Relaxed structures from a DFT study of SiH2(NHtBu)2 adsorbed on bare Ir(111)

They can include metastable forms and reference structures, such as a clean host or a free molecule. Learned potentials proposed many of the starting structures, and made any amorphous part.

A slab (C8H22Ir100N2Si), relaxed in rev-vdW-DF2 with the first 50 atoms held:
133
Lattice="13.6427 0 0 -6.8213 11.8149 0 0 0 31.2015" pbc="T T F"
Ir 0 1.575 5.032
Ir 2.729 1.575 5.032
Ir 5.457 1.575 5.032
Ir 8.186 1.575 5.032
Ir 10.914 1.575 5.032
Ir -1.364 3.938 5.032
Ir 1.364 3.938 5.032
Ir 4.092 3.938 5.032
Ir 6.821 3.938 5.032
Ir 9.55 3.938 5.032
Ir -2.729 6.302 5.032
Ir 0 6.302 5.032
Ir 2.729 6.302 5.032
Ir 5.457 6.302 5.032
Ir 8.186 6.302 5.032
Ir -4.092 8.664 5.032
Ir -1.364 8.664 5.032
Ir 1.364 8.664 5.032
Ir 4.092 8.664 5.032
Ir 6.821 8.664 5.032
Ir -5.457 11.027 5.032
Ir -2.729 11.027 5.032
Ir 0 11.027 5.032
Ir 2.729 11.027 5.032
Ir 5.457 11.027 5.032
Ir 1.364 0.788 7.26
Ir 4.092 0.788 7.26
Ir 6.821 0.788 7.26
Ir 9.55 0.788 7.26
Ir 12.278 0.788 7.26
Ir 0 3.15 7.26
Ir 2.729 3.15 7.26
Ir 5.457 3.15 7.26
Ir 8.186 3.15 7.26
Ir 10.914 3.15 7.26
Ir -1.364 5.514 7.26
Ir 1.364 5.514 7.26
Ir 4.092 5.514 7.26
Ir 6.821 5.514 7.26
Ir 9.55 5.514 7.26
Ir -2.729 7.877 7.26
Ir 0 7.877 7.26
Ir 2.729 7.877 7.26
Ir 5.457 7.877 7.26
Ir 8.186 7.877 7.26
Ir -4.092 10.24 7.26
Ir -1.364 10.24 7.26
Ir 1.364 10.24 7.26
Ir 4.092 10.24 7.26
Ir 6.821 10.24 7.26
Ir 5.457 0 9.449
Ir 2.729 4.726 9.449
Ir 10.909 4.727 9.437
Ir -4.091 7.084 9.448
Ir 4.091 7.086 9.45
Ir 6.821 7.087 9.445
Ir -2.728 9.449 9.446
Ir -5.459 9.456 9.448
Ir 0.001 9.451 9.449
Ir 2.73 9.458 9.45
Ir -0.006 0.025 9.483
Ir 2.726 0.005 9.452
Ir 8.189 0.003 9.45
Ir 10.916 0.011 9.462
Ir -1.363 2.363 9.496
Ir 1.351 2.37 9.487
Ir 4.088 2.365 9.452
Ir 6.827 2.362 9.451
Ir 9.556 2.364 9.461
Ir 0.002 4.71 9.476
Ir 5.45 4.724 9.453
Ir 8.191 4.72 9.459
Ir -1.361 7.081 9.454
Ir 1.362 7.08 9.452
Ir 5.458 9.464 9.452
Ir 2.763 1.528 11.633
Ir 5.467 1.569 11.638
Ir 8.166 1.571 11.637
Ir 6.814 3.939 11.639
Ir 9.546 3.951 11.635
Ir -2.735 6.302 11.635
Ir 0.002 6.343 11.646
Ir 2.737 6.341 11.636
Ir 5.467 6.309 11.638
Ir 8.183 6.303 11.64
Ir -4.09 8.655 11.637
Ir -1.366 8.665 11.636
Ir 1.364 8.665 11.641
Ir 4.095 8.663 11.642
Ir 6.821 8.652 11.636
Ir -5.445 10.999 11.634
Ir -2.719 11.014 11.636
Ir -0.003 11.024 11.637
Ir 2.716 11.009 11.639
Ir 5.447 10.999 11.636
Ir 10.873 1.555 11.722
Ir 4.124 3.944 11.67
Ir -1.401 3.954 11.699
Ir 0.016 1.523 11.761
Ir 1.394 3.959 11.791
H 2.699 3.99 12.911
H 10.711 1.545 13.322
Si -0.067 3.679 13.599
H -5.637 11.177 13.933
H 2.615 1.446 14.03
N -0.135 1.881 13.965
H 12.527 1.591 14.093
H -1.902 6.535 14.289
H 10.981 4.176 14.719
H 6.412 11.131 14.735
C -6.195 11.49 14.84
H 0.76 5.379 14.907
C 0.69 1.188 15.034
C 2.135 1.672 15.004
N 0.015 4.682 14.999
H 2.212 2.755 15.184
C -1.506 6.604 15.316
H -0.642 7.289 15.295
H -5.727 10.981 15.696
H 2.716 1.148 15.777
C -2.306 4.279 15.758
C -1.1 5.218 15.834
H -2.284 7.049 15.955
H 11.567 3.281 16.156
H 12.655 1.195 16.438
C 0.061 1.53 16.394
H 10.507 4.693 16.35
H 0.105 2.609 16.578
H 0.613 1.014 17.193
C -0.601 5.344 17.281
H 0.283 6 17.327
H -0.323 4.366 17.696
H -1.382 5.783 17.919

A slab (C8H22Ir100N2Si), relaxed in vdW-DF2 with the first 50 atoms held:
133
Lattice="14.0913 0 0 -7.0457 12.2034 0 0 0 32.2276" pbc="T T F"
Ir 0 1.627 5.198
Ir 2.818 1.627 5.198
Ir 5.637 1.627 5.198
Ir 8.455 1.627 5.198
Ir 11.273 1.627 5.198
Ir -1.409 4.068 5.198
Ir 1.409 4.068 5.198
Ir 4.227 4.068 5.198
Ir 7.045 4.068 5.198
Ir 9.864 4.068 5.198
Ir -2.818 6.509 5.198
Ir 0 6.509 5.198
Ir 2.818 6.509 5.198
Ir 5.637 6.509 5.198
Ir 8.455 6.509 5.198
Ir -4.227 8.949 5.198
Ir -1.409 8.949 5.198
Ir 1.409 8.949 5.198
Ir 4.227 8.949 5.198
Ir 7.045 8.949 5.198
Ir -5.637 11.39 5.198
Ir -2.818 11.39 5.198
Ir 0 11.39 5.198
Ir 2.818 11.39 5.198
Ir 5.637 11.39 5.198
Ir 1.409 0.814 7.499
Ir 4.227 0.814 7.499
Ir 7.045 0.814 7.499
Ir 9.864 0.814 7.499
Ir 12.682 0.814 7.499
Ir 0 3.254 7.499
Ir 2.818 3.254 7.499
Ir 5.637 3.254 7.499
Ir 8.455 3.254 7.499
Ir 11.273 3.254 7.499
Ir -1.409 5.695 7.499
Ir 1.409 5.695 7.499
Ir 4.227 5.695 7.499
Ir 7.045 5.695 7.499
Ir 9.864 5.695 7.499
Ir -2.818 8.136 7.499
Ir 0 8.136 7.499
Ir 2.818 8.136 7.499
Ir 5.637 8.136 7.499
Ir 8.455 8.136 7.499
Ir -4.227 10.577 7.499
Ir -1.409 10.577 7.499
Ir 1.409 10.577 7.499
Ir 4.227 10.577 7.499
Ir 7.045 10.577 7.499
Ir 5.635 0.002 9.749
Ir 11.269 4.882 9.74
Ir 7.045 7.321 9.746
Ir -5.64 9.769 9.749
Ir -2.82 9.762 9.749
Ir -0.009 0.037 9.8
Ir 2.812 0.01 9.754
Ir 8.458 0.004 9.754
Ir 11.275 0.018 9.767
Ir -1.411 2.446 9.805
Ir 4.217 2.445 9.752
Ir 7.051 2.442 9.755
Ir 9.873 2.442 9.764
Ir 1.388 2.457 9.802
Ir -0.002 4.861 9.786
Ir 2.8 4.876 9.764
Ir 5.627 4.881 9.757
Ir 8.462 4.876 9.762
Ir -4.226 7.318 9.751
Ir -1.406 7.312 9.756
Ir 1.406 7.311 9.752
Ir 4.221 7.319 9.755
Ir 0 9.764 9.751
Ir 2.819 9.771 9.752
Ir 5.635 9.778 9.754
Ir 2.861 1.603 12.011
Ir 5.646 1.624 12.019
Ir 8.431 1.624 12.014
Ir 4.262 4.069 12.015
Ir 7.047 4.071 12.021
Ir 9.87 4.082 12.015
Ir -2.819 6.507 12.011
Ir 2.832 6.541 12.019
Ir 5.65 6.513 12.018
Ir 8.451 6.512 12.02
Ir 0.01 6.563 12.019
Ir -4.223 8.943 12.019
Ir 4.229 8.947 12.024
Ir 7.048 8.937 12.016
Ir -1.411 8.952 12.016
Ir 1.412 8.95 12.022
Ir -5.616 11.358 12.007
Ir -2.808 11.38 12.017
Ir -0.004 11.388 12.016
Ir 2.806 11.365 12.018
Ir 5.626 11.358 12.014
Ir 11.219 1.602 12.132
Ir -1.453 4.085 12.106
Ir 0.031 1.556 12.153
Ir 1.482 4.095 12.325
H 11.094 1.577 13.745
H 2.151 4.21 13.784
Si -0.152 3.781 14.057
N -0.182 1.984 14.469
H -5.963 11.635 14.525
H 12.937 1.678 14.553
H 2.577 1.517 14.685
H -2.059 6.701 14.796
H 11.25 4.327 15.247
H 6.528 11.623 15.28
H 0.635 5.507 15.381
C -6.529 11.957 15.404
N -0.106 4.813 15.456
C 0.601 1.281 15.602
C 2.07 1.739 15.629
H 2.158 2.809 15.828
C -1.638 6.761 15.802
H -0.775 7.433 15.766
C -2.453 4.42 16.264
C -1.228 5.358 16.314
H -6.105 11.451 16.275
H 2.596 1.202 16.422
H -2.389 7.206 16.461
H 11.871 3.424 16.643
H 12.957 1.335 16.943
C -0.083 1.635 16.947
H 10.839 4.833 16.884
H -0.016 2.701 17.148
H 0.416 1.098 17.757
C -0.701 5.484 17.766
H 0.182 6.129 17.797
H -0.426 4.512 18.176
H -1.465 5.926 18.41
